Relaxed crystal structures

Sc3Zr5N8 (R-3m), relaxed in r2SCAN+rVV10:
{"group": "R-3m", "cell": {"a": 6.421, "c": 15.76}, "sites": [["Sc", "9d", 0.5, 0, 0.5], ["Zr", "3a", 0, 0, 0], ["Zr", "3b", 0, 0, 0.5], ["Zr", "9e", 0.5, 0, 0], ["N", "6c", 0, 0, 0.2497], ["N", "18h", 0.1661, 0.8339, 0.0841]]}

KHf2Zr2N5 (R-3m), relaxed in r2SCAN+rVV10:
{"group": "R-3m", "cell": {"a": 3.246, "c": 42.864}, "sites": [["K", "3a", 0, 0, 0], ["Hf", "6c", 0, 0, 0.4054], ["Zr", "6c", 0, 0, 0.1963], ["N", "6c", 0, 0, 0.2839], ["N", "6c", 0, 0, 0.1049], ["N", "3b", 0, 0, 0.5]]}

RbHf2Zr2N5 (R-3m), relaxed in r2SCAN+rVV10:
{"group": "R-3m", "cell": {"a": 3.253, "c": 43.778}, "sites": [["Rb", "3a", 0, 0, 0], ["Hf", "6c", 0, 0, 0.4075], ["Zr", "6c", 0, 0, 0.1956], ["N", "6c", 0, 0, 0.2812], ["N", "6c", 0, 0, 0.1063], ["N", "3b", 0, 0, 0.5]]}

CsHf2Zr2N5 (R-3m), relaxed in r2SCAN+rVV10:
{"group": "R-3m", "cell": {"a": 3.273, "c": 44.756}, "sites": [["Cs", "3a", 0, 0, 0], ["Hf", "6c", 0, 0, 0.4097], ["Zr", "6c", 0, 0, 0.195], ["N", "6c", 0, 0, 0.2782], ["N", "6c", 0, 0, 0.1079], ["N", "3b", 0, 0, 0.5]]}

CsHf2Zr2N5 (R-3m), relaxed in r2SCAN:
{"group": "R-3m", "cell": {"a": 3.282, "c": 44.948}, "sites": [["Cs", "3a", 0, 0, 0], ["Hf", "6c", 0, 0, 0.4099], ["Zr", "6c", 0, 0, 0.1949], ["N", "6c", 0, 0, 0.2778], ["N", "6c", 0, 0, 0.1081], ["N", "3b", 0, 0, 0.5]]}

CsHf2Zr2N5 (P63/mmc), relaxed in r2SCAN+rVV10:
{"group": "P6_3/mmc", "cell": {"a": 3.269, "c": 30.155}, "sites": [["Cs", "2a", 0, 0, 0], ["N", "4f", "1/3", "2/3", 0.0819], ["Hf", "4f", "2/3", "1/3", 0.1133], ["N", "4e", 0, 0, 0.1607], ["Zr", "4f", "1/3", "2/3", 0.204], ["N", "2d", "2/3", "1/3", 0.25]]}

ZrN (P63/mmc), no spin, relaxed in r2SCAN+rVV10:
{"group": "P6_3/mmc", "cell": {"a": 3.209, "c": 10.773}, "sites": [["Zr", "2a", 0, 0, 0], ["Zr", "2d", "2/3", "1/3", 0.25], ["N", "4f", "1/3", "2/3", 0.1185]]}

CsHf2Zr2N5 (R-3m), no spin, relaxed in r2SCAN+rVV10:
{"group": "R-3m", "cell": {"a": 3.273, "c": 44.763}, "sites": [["Cs", "3a", 0, 0, 0], ["Hf", "6c", 0, 0, 0.4097], ["Zr", "6c", 0, 0, 0.195], ["N", "3b", 0, 0, 0.5], ["N", "6c", 0, 0, 0.1079], ["N", "6c", 0, 0, 0.2781]]}

CsHf2Zr2N5 (P-3m1), relaxed in r2SCAN+rVV10:
{"group": "P-3m1", "cell": {"a": 3.274, "c": 15.026}, "sites": [["Cs", "1a", 0, 0, 0], ["N", "2d", "1/3", "2/3", 0.1678], ["Hf", "2c", 0, 0, 0.2314], ["N", "2d", "2/3", "1/3", 0.3251], ["Zr", "2d", "1/3", "2/3", 0.4158], ["N", "1b", 0, 0, 0.5]]}

CsHf3ZrN5 (Pm), relaxed in r2SCAN+rVV10:
{"group": "Pm", "cell": {"a": 5.546, "b": 3.261, "c": 20.265, "beta": 95.17}, "sites": [["Cs", "1a", 0, 0, 0], ["Cs", "1b", 0.4089, 0.5, 0.7313], ["N", "1a", 0.725, 0, 0.1165], ["N", "1b", 0.2161, 0.5, 0.1143], ["Hf", "1a", 0.4005, 0, 0.1594], ["Hf", "1b", 0.8985, 0.5, 0.1632], ["N", "1a", 0.0953, 0, 0.234], ["N", "1b", 0.5915, 0.5, 0.2332], ["Zr", "1a", 0.7828, 0, 0.3011], ["Zr", "1b", 0.2836, 0.5, 0.3007], ["N", "1a", 0.1388, 0, 0.3723], ["N", "1b", 0.6384, 0.5, 0.3721], ["Hf", "1a", 0.4925, 0, 0.4291], ["Hf", "1b", 0.9913, 0.5, 0.4286], ["N", "1a", 0.8451, 0, 0.495], ["N", "1b", 0.3478, 0.5, 0.4944], ["Hf", "1a", 0.1978, 0, 0.5663], ["Hf", "1b", 0.7019, 0.5, 0.5698], ["N", "1a", 0.5476, 0, 0.6142], ["N", "1b", 0.0544, 0.5, 0.6121]]}
